Relaxed surfaces of Cd2Te3MgBr3Li3 (Pmn21)

Miller indices refer to the conventional cell with roughly a = 4.5 Å, b = 22.4 Å, c = 7.3 Å. A slab's termination, or an adsorbate's site, needn't be the most stable one. Unless it was free, the lattice is the bulk crystal's, which may come from another functional.

A (010) slab (6 Br, 4 Cd, 6 Li, 2 Mg and 6 Te atoms), relaxed in r2SCAN with the first 12 atoms held:
24
Lattice="4.4932 0 0 0 7.2926 0 0 0 34.6375" pbc="T T F"
Li 2.247 6.975 11.573
Br 2.247 4.269 11.724
Te 2.247 0.775 14.067
Mg 2.247 3.501 14.273
Cd 0 0.008 15.552
Te 0 4.455 15.551
Te 0 0.802 18.261
Cd 0 3.603 18.258
Te 2.247 4.448 19.712
Cd 2.247 7.25 19.715
Te 2.247 0.809 22.422
Cd 2.247 3.654 22.421
Br 2.247 0.49 7.267
Li 2.247 2.898 7.781
Li 0 6.944 8.159
Br 0 4.084 8.321
Br 0 0.574 10.563
Li 0 3.178 10.742
Mg 0 7.117 23.661
Te 0 4.394 23.93
Br 0 0.514 26.221
Li 0 3.348 26.531
Li 2.247 6.429 26.647
Br 2.247 4.139 27.483

A (190) slab (30 Br, 20 Cd, 30 Li, 10 Mg and 30 Te atoms), relaxed in r2SCAN with the first 38 atoms held:
120
Lattice="7.2926 0 0 0 46.2486 0 0 0 24.0739" pbc="T T F"
Te 0.809 11.489 10.136
Cd 3.654 11.488 10.134
Mg 7.147 14.074 10.163
Br 0.623 19.239 10.211
Br 4.22 21.785 10.169
Te 4.421 14.173 10.343
Li 3.329 19.313 10.343
Li 6.975 32.829 11.55
Te 0.775 37.968 11.551
Br 0.573 30.357 11.725
Br 4.269 32.902 11.682
Mg 3.501 38.068 11.731
Cd 0.008 40.653 11.759
Te 4.455 40.653 11.758
Li 6.87 25.299 11.87
Li 3.195 30.442 11.879
Te 0.802 45.896 11.948
Cd 3.603 45.895 11.945
Br 4.178 25.368 11.996
Te 4.448 2.316 12.126
Cd 7.25 2.318 12.129
Br 0.532 22.845 12.078
Li 6.841 17.771 12.195
Li 3.224 22.914 12.204
Te 0.809 7.56 12.316
Cd 3.654 7.56 12.314
Mg 7.147 10.145 12.343
Br 4.22 17.856 12.349
Br 0.623 15.311 12.392
Te 4.421 10.245 12.523
Li 3.329 15.384 12.523
Li 6.975 28.9 13.731
Te 0.775 34.04 13.731
Br 0.573 26.428 13.905
Br 4.269 28.974 13.863
Mg 3.501 34.139 13.911
Cd 0.008 36.725 13.94
Te 4.455 36.724 13.938
Te 0.744 45.886 7.061
Te 4.355 2.63 7.206
Te 0.698 7.521 7.332
Br 0.54 37.857 7.421
Te 4.313 10.619 7.518
Br 4.252 40.376 7.628
Br 0.533 30.291 7.766
Br 4.177 32.707 7.79
Mg 3.257 0.237 7.868
Te 0.681 15.366 7.866
Te 4.27 18.438 7.877
Li 6.719 40.003 7.905
Cd 6.917 1.979 7.959
Br 4.175 25.296 8.004
Li 6.63 32.429 7.983
Br 0.545 22.888 8.085
Li 2.845 38.337 8.124
Cd 3.238 8.18 8.152
Cd 6.856 9.867 8.201
Li 2.949 30.601 8.228
Li 6.611 25.008 8.309
Mg 6.761 17.695 8.446
Cd 3.292 15.986 8.546
Li 2.979 23.184 8.47
Te 0.743 41.916 9.342
Li 6.979 36.555 9.404
Br 0.549 34.081 9.457
Mg 3.48 41.99 9.52
Cd 0.016 44.64 9.482
Te 4.437 44.624 9.526
Li 3.19 34.168 9.584
Br 4.237 36.673 9.571
Cd 3.646 3.632 9.722
Li 6.87 29.035 9.724
Te 0.806 3.695 9.825
Cd 7.281 6.43 9.817
Te 4.444 6.361 9.902
Br 0.515 26.61 9.872
Li 3.231 26.627 9.915
Br 4.164 29.096 9.879
Li 6.836 21.676 10.028
Li 3.19 26.537 14.046
Br 0.517 19.117 14.195
Br 4.161 21.603 14.202
Li 6.878 21.586 14.159
Te 0.798 41.852 14.172
Te 4.452 44.518 14.249
Li 3.223 19.178 14.35
Cd 3.634 41.783 14.257
Cd -0.001 44.581 14.352
Te 0.79 3.589 14.548
Br 0.591 11.54 14.503
Li 6.837 14.045 14.49
Cd 3.663 3.573 14.591
Mg 7.126 6.223 14.554
Br 4.195 14.132 14.617
Te 4.389 6.297 14.732
Li 3.332 11.658 14.669
Cd 6.938 32.227 15.528
Li 6.625 25.029 15.604
Mg 3.115 30.518 15.628
Li 6.596 17.612 15.846
Li 2.964 23.205 15.765
Cd 3.21 38.346 15.873
Cd 6.885 40.033 15.922
Li 6.491 9.876 15.95
Br 4.191 25.325 15.989
Li 2.984 15.784 16.091
Br 0.529 22.917 16.07
Cd 3.271 46.234 16.115
Mg 6.903 1.727 16.206
Li 3.073 8.21 16.169
Te 0.623 29.775 16.197
Te 4.328 32.847 16.208
Br 0.53 15.506 16.283
Br 4.18 17.922 16.308
Br 0.605 7.837 16.446
Te 0.667 37.594 16.556
Br 4.186 10.356 16.653
Te 4.344 40.692 16.742
Te 0.709 45.583 16.868
Te 4.39 2.327 17.013

A (010) slab (6 Br, 4 Cd, 6 Li, 2 Mg and 6 Te atoms), relaxed in r2SCAN with the first 14 atoms held:
24
Lattice="4.4932 0 0 0 7.2926 0 0 0 34.4778" pbc="T T F"
Li 0 6.87 11.581
Br 0 4.178 11.724
Br 0 0.573 13.907
Li 0 3.195 14.084
Li 2.247 6.975 14.955
Br 2.247 4.269 15.106
Te 2.247 0.775 17.449
Mg 2.247 3.501 17.655
Cd 0 0.008 18.934
Te 0 4.455 18.933
Te 0 0.802 21.643
Cd 0 3.603 21.64
Te 2.247 4.448 23.094
Cd 2.247 7.25 23.097
Br 0 0.487 7.372
Li 0 2.914 7.82
Li 2.247 6.92 8.241
Br 2.247 4.091 8.323
Br 2.247 0.536 10.663
Li 2.247 3.201 10.748
Te 2.247 0.842 25.776
Cd 2.247 3.745 25.874
Mg 0 6.789 26.523
Te 0 4.302 27.462

A (100) slab (18 Br, 12 Cd, 18 Li, 6 Mg and 18 Te atoms), relaxed in r2SCAN with the first 24 atoms held:
72
Lattice="7.2926 0 0 0 22.4411 0 0 0 25.6131" pbc="T T F"
Te 4.448 0.726 11.683
Cd 7.25 0.729 11.683
Te 0.809 3.436 11.683
Cd 3.654 3.434 11.683
Li 6.841 8.284 11.683
Br 4.22 8.461 11.683
Br 0.532 10.645 11.683
Li 3.224 10.788 11.683
Li 6.975 15.028 11.683
Br 4.269 15.178 11.683
Te 0.775 17.522 11.683
Mg 3.501 17.727 11.683
Mg 7.147 4.714 13.93
Te 4.421 4.919 13.93
Br 0.623 7.263 13.93
Li 3.329 7.413 13.93
Li 6.87 11.653 13.93
Br 4.178 11.796 13.93
Br 0.573 13.98 13.93
Li 3.195 14.157 13.93
Cd 0.008 19.007 13.93
Te 4.455 19.005 13.93
Te 0.802 21.716 13.93
Cd 3.603 21.713 13.93
Te 4.352 0.445 6.798
Te 0.65 17.81 6.821
Te 0.713 3.52 6.901
Br 4.223 8.413 7.521
Cd 6.899 1.095 7.613
Cd 3.286 2.835 7.646
Br 0.561 10.608 7.556
Br 4.295 15.253 7.566
Mg 3.129 17.501 7.688
Li 6.649 8.502 7.843
Li 2.99 10.461 7.904
Li 6.809 15.631 7.884
Mg 7.197 4.568 9.317
Te 4.436 4.735 9.319
Cd 0.054 18.94 9.299
Cd 3.63 21.839 9.302
Te 0.793 21.734 9.393
Li 3.335 7.236 9.545
Li 6.872 11.728 9.548
Br 0.604 14.047 9.538
Te 4.458 19.081 9.461
Br 0.624 7.122 9.602
Br 4.221 11.846 9.615
Li 3.192 14.138 9.568
Li 6.838 8.303 16.046
Br 0.575 10.595 15.998
Br 4.271 15.319 16.011
Br 4.25 8.394 16.075
Li 3.226 10.713 16.065
Li 6.981 15.205 16.068
Te 4.439 0.707 16.22
Te 0.812 3.36 16.152
Cd 7.277 0.602 16.312
Cd 3.7 3.501 16.314
Te 0.79 17.706 16.294
Mg 3.55 17.873 16.297
Li 3.162 6.811 17.729
Li 6.637 11.98 17.709
Li 3.003 13.939 17.77
Mg 6.775 4.94 17.925
Br 0.648 7.188 18.047
Cd 6.932 19.607 17.967
Cd 3.253 21.347 18
Br 4.207 11.833 18.057
Br 0.576 14.028 18.092
Te 4.359 18.921 18.712
Te 4.297 4.631 18.792
Te 0.705 21.996 18.815

A (110) slab (18 Br, 12 Cd, 18 Li, 6 Mg and 18 Te atoms), relaxed in r2SCAN with the first 24 atoms held:
72
Lattice="7.2926 0 0 0 22.8865 0 0 0 26.7436" pbc="T T F"
Cd 0.008 18.637 11.596
Te 4.455 18.635 11.596
Li 6.841 7.682 11.694
Br 4.22 7.855 11.729
Te 0.802 21.293 12.128
Cd 3.603 21.29 12.127
Br 0.532 9.996 12.157
Li 3.224 10.137 12.185
Li 6.975 14.294 13.018
Br 4.269 14.442 13.047
Mg 7.147 3.74 13.196
Te 4.421 3.941 13.236
Te 0.775 16.74 13.507
Mg 3.501 16.941 13.548
Br 0.623 6.239 13.696
Li 3.329 6.387 13.726
Li 6.87 10.545 14.558
Br 4.178 10.685 14.586
Te 4.448 22.275 14.616
Cd 7.25 22.278 14.616
Br 0.573 12.826 15.015
Li 3.195 12.999 15.05
Te 0.809 2.046 15.148
Cd 3.654 2.044 15.147
Te 4.337 19.445 6.908
Te 0.7 22.485 7.393
Br 4.186 8.601 7.671
Cd 6.911 19.979 7.75
Li 6.595 8.653 7.999
Br 0.535 10.746 8.129
Cd 3.249 21.692 8.075
Te 4.269 4.494 8.366
Li 2.963 10.524 8.481
Br 4.266 15.378 8.928
Te 0.786 17.777 9.003
Mg 3.561 17.884 9.056
Mg 6.742 4.608 9.254
Li 3.502 6.896 9.378
Li 6.699 15.49 9.36
Br 0.576 6.927 9.45
Cd 7.261 0.153 10.044
Te 4.429 0.249 10.161
Li 6.834 11.472 10.292
Br 4.192 11.628 10.378
Cd 3.689 3.011 10.639
Br 0.582 13.742 10.72
Li 3.181 13.951 10.721
Te 0.81 2.824 10.761
Li 6.828 6.73 16.023
Br 4.229 6.939 16.024
Te 4.456 17.857 15.982
Cd 0.043 17.67 16.105
Br 0.546 9.053 16.365
Li 3.188 9.209 16.452
Te 0.783 20.432 16.583
Cd 3.615 20.528 16.7
Br 4.222 13.754 17.293
Li 3.053 5.191 17.383
Li 7.148 13.785 17.365
Mg 3.096 16.073 17.49
Mg 7.207 2.797 17.688
Te 4.432 2.904 17.741
Br 0.62 5.303 17.815
Li 6.609 10.157 18.263
Te 0.622 16.188 18.378
Br 4.181 9.935 18.615
Li 2.949 12.028 18.745
Cd 6.895 21.876 18.669
Cd 3.264 0.702 18.994
Br 0.539 12.081 19.073
Te 4.346 21.082 19.35
Te 0.691 1.236 19.836
